Relaxed structures: monolayer PtTe2 on IrTe2

The learned potential PET-MAD placed the sheet on the contact. DFT then relaxed the sheet and the contact's outer planes.

The sheet on a slab of the contact (Ir2PtTe6), relaxed in r2SCAN+rVV10:
9
Lattice="3.9586 0 0 -1.9793 3.4282 0 0 0 27.9325" pbc="T T F"
Te 0 2.285 7.012
Ir 1.979 1.143 8.392
Te 0 0 9.748
Te 0.008 2.296 12.428
Ir 1.988 1.153 13.806
Te 0.008 0.011 15.144
Te 0.015 2.312 18.079
Pt 0.015 0.026 19.487
Te 1.995 1.169 20.893

The sheet on a slab of the contact (Ir26Pt12Te76), relaxed in r2SCAN+rVV10:
114
Lattice="0 13.713 0 -11.8758 -6.8565 0 0 0 28.7931" pbc="T T F"
Te -11.267 -4.747 7.005
Te -8.526 -2.11 7.005
Te -2.131 -0.527 7.005
Te -5.786 0.527 7.005
Te -9.44 1.582 7.005
Te -3.045 3.164 7.005
Te -6.699 4.219 7.005
Te -10.353 5.274 7.005
Te -0.304 5.802 7.005
Te -3.959 6.856 7.005
Te -7.613 7.911 7.005
Te -1.218 9.494 7.005
Te -4.872 10.548 7.005
Ir -7.004 -3.692 8.522
Ir -10.658 -2.637 8.522
Ir -4.263 -1.055 8.522
Ir -7.917 0 8.522
Ir -11.571 1.055 8.522
Ir -1.522 1.582 8.522
Ir -5.177 2.637 8.522
Ir -8.831 3.692 8.522
Ir -2.436 5.274 8.522
Ir -6.09 6.329 8.522
Ir -9.744 7.384 8.522
Ir -3.35 8.966 8.522
Ir -0.609 11.603 8.522
Te -9.135 -4.219 9.934
Te -6.395 -1.582 9.934
Te -10.049 -0.527 9.934
Te 0 0 9.934
Te -3.654 1.055 9.934
Te -7.308 2.11 9.934
Te -10.962 3.164 9.934
Te -0.913 3.692 9.934
Te -4.568 4.747 9.934
Te -8.222 5.802 9.934
Te -1.827 7.384 9.934
Te -5.481 8.439 9.934
Te -2.741 11.076 9.934
Te -3.868 7.218 12.65
Te -2.98 3.336 12.687
Te -7.42 7.627 12.715
Te -5.248 10.469 12.697
Te -8.701 -2.173 12.823
Te -9.375 1.598 12.81
Te -6.387 4.034 12.837
Te -0.425 5.941 12.844
Te -1.217 9.703 12.768
Te -11.365 -4.719 12.91
Te -2.152 -0.571 12.879
Te -5.649 0.309 12.882
Te -10.178 5.346 12.874
Ir -7.319 -3.966 14.204
Ir -7.879 -0.082 14.237
Ir -11.604 1.225 14.2
Ir -8.591 3.705 14.223
Ir -2.688 5.511 14.169
Ir -5.702 6.189 14.194
Ir -9.53 7.554 14.249
Ir -3.447 9.348 14.169
Ir -10.855 -2.549 14.297
Ir -4.237 -1.464 14.293
Ir -1.77 1.644 14.288
Ir -4.795 2.381 14.28
Ir -0.448 11.712 14.297
Te -11.799 -6.671 15.62
Te -6.516 -1.86 15.633
Te -10.108 -0.398 15.595
Te -7.09 2.016 15.573
Te -7.952 5.854 15.6
Te -1.94 7.643 15.587
Te -10.735 3.267 15.661
Te -1.167 3.851 15.681
Te -5.49 8.424 15.66
Te -9.367 -4.083 15.82
Te -3.651 0.645 15.827
Te -4.47 4.546 15.808
Te -2.481 11.08 15.846
Te -1.785 6.043 18.843
Te -5.777 6.097 18.802
Te -3.773 9.535 18.846
Te -11.683 -4.228 18.893
Te -7.709 -4.183 18.863
Te -9.689 -0.798 18.912
Te -5.721 -0.721 18.898
Te -1.797 -0.741 18.916
Te -3.749 2.642 18.885
Te -11.742 2.654 18.891
Te -7.785 2.681 18.878
Te -9.764 6.085 18.856
Pt -5.76 3.815 20.223
Pt -7.742 7.224 20.225
Pt -3.781 7.226 20.206
Pt -11.695 -6.485 20.317
Pt -9.697 -3.082 20.288
Pt -5.743 -3.035 20.26
Pt -11.703 0.351 20.26
Pt -7.725 0.395 20.279
Pt -3.763 0.395 20.328
Pt -9.756 3.811 20.277
Pt -1.788 3.792 20.284
Pt -1.822 10.668 20.291
Te -7.743 4.947 21.636
Te -3.791 4.953 21.638
Te -5.755 8.367 21.615
Te -1.813 8.355 21.645
Te -9.691 -5.369 21.705
Te -11.684 -1.934 21.69
Te -7.722 -1.902 21.678
Te -3.786 -1.903 21.726
Te -9.733 1.518 21.672
Te -1.778 1.53 21.747
Te -5.753 1.559 21.693
Te -11.726 4.947 21.73
